Na2CrOCl5 (Cm)

Na2CrOCl5 was built from Li2MoOF5 (Cm; itself a constructed crystal) by replacing Mo by Cr, then replacing F by Cl, then replacing Li by Na.

Method
Our DFT code relaxed the cell in HSE06, with our DFT code's soft PAW datasets, plane waves to 420 eV, Gaussian smearing of 0.02 eV, and energies, forces and stresses corrected to twice the k-points along each axis by r2SCAN's change. A copy was also relaxed with r2SCAN (our DFT code) and the machine-learned potential PET-OMat-S.

Computing times, on virtual CPUs of a shared AMD EPYC server
Method | k-points | One run
HSE06 (our DFT code) | 3×3×3 | 98 s on 2 CPUs
r2SCAN (our DFT code) | 5×5×5 | 2.8 min on 1 CPU
SCAN (VASP) | 5×5×5 | not given
PET-OMat-S | n/a | under 1 s on 1 CPU
PBEsol+DMFT (w2dynamics) | 6×6×6 | not given
One run is the wall time to compute the 9-atom cell from scratch, at fixed geometry with those k-points, plus any analysis of its bands, orbitals and charges, which differs between methods. Semilocal runs correct the energies, forces and stresses of HSE06 (our DFT code) for a coarse k-mesh, and a single run's time leaves them out. DMFT's k-points and times are for primitive cells, which can have fewer atoms, and one run covers its bands and all the iterations of its loop.

An atom moved by 1.3 Å as the cell relaxed, so its bonds may not be those that it was built with. The HSE06 k-mesh is coarse, which can put its gap about 0.05 eV off. Bulk Na2CrOCl5 was computed with parallel spins. At its relaxed geometry under PBEsol, the lower of two antiparallel starts ends within 15 meV per magnetic atom, so the true order is left open. That test may not hold for HSE06, which finds much larger moments.

Structure
data_Na2CrOCl5
_symmetry_space_group_name_H-M 'Cm'
_symmetry_Int_Tables_number 8
_cell_length_a 6.694
_cell_length_b 11.811
_cell_length_c 6.536
_cell_angle_alpha 90
_cell_angle_beta 113.54
_cell_angle_gamma 90
loop_
_atom_site_label
_atom_site_fract_x
_atom_site_fract_y
_atom_site_fract_z
Na1 0.0078 0.1693 0.6495
O1 0.6398 0 0.4585
Cl1 0.2869 0 0.8368
Cl2 0.2637 0.1391 0.3986
Cl3 0.2118 0.3647 0.8465
Cr1 0.5015 0 0.5973

Properties
Property | Method and value
Band gap (eV) | HSE06 gives 2.49, r2SCAN gives 1.19
Formation energy (eV/atom) | HSE06 gives −1.369, r2SCAN gives −1.556
Spin moment per atom (μB) | HSE06 gives 0.11, r2SCAN gives 0.11
Volume per atom (Å³) | HSE06 gives 26.32, r2SCAN gives 23.63, PET-OMat-S gives 25.97

Dynamical mean-field theory (PBEsol+DMFT in w2dynamics; U = 5.7 eV and J = 0.7 eV on Cr d; a static U of 4 eV on Cl p and 8 eV on O p) describes the paramagnet at 600 K. Such results depend on U and J, and a gap is typically 0.6 eV off. The paramagnet is an insulator, whose states are 59% Cr d just below the gap and 60% just above. It has a gap of about 0.7 eV and unscreened d moments of up to 1.1 μB.

Stability
At 0 K, HSE06 finds no imaginary vibration at the zone centre, though PBEsol in our DFT code finds a vibration that is very soft or unstable.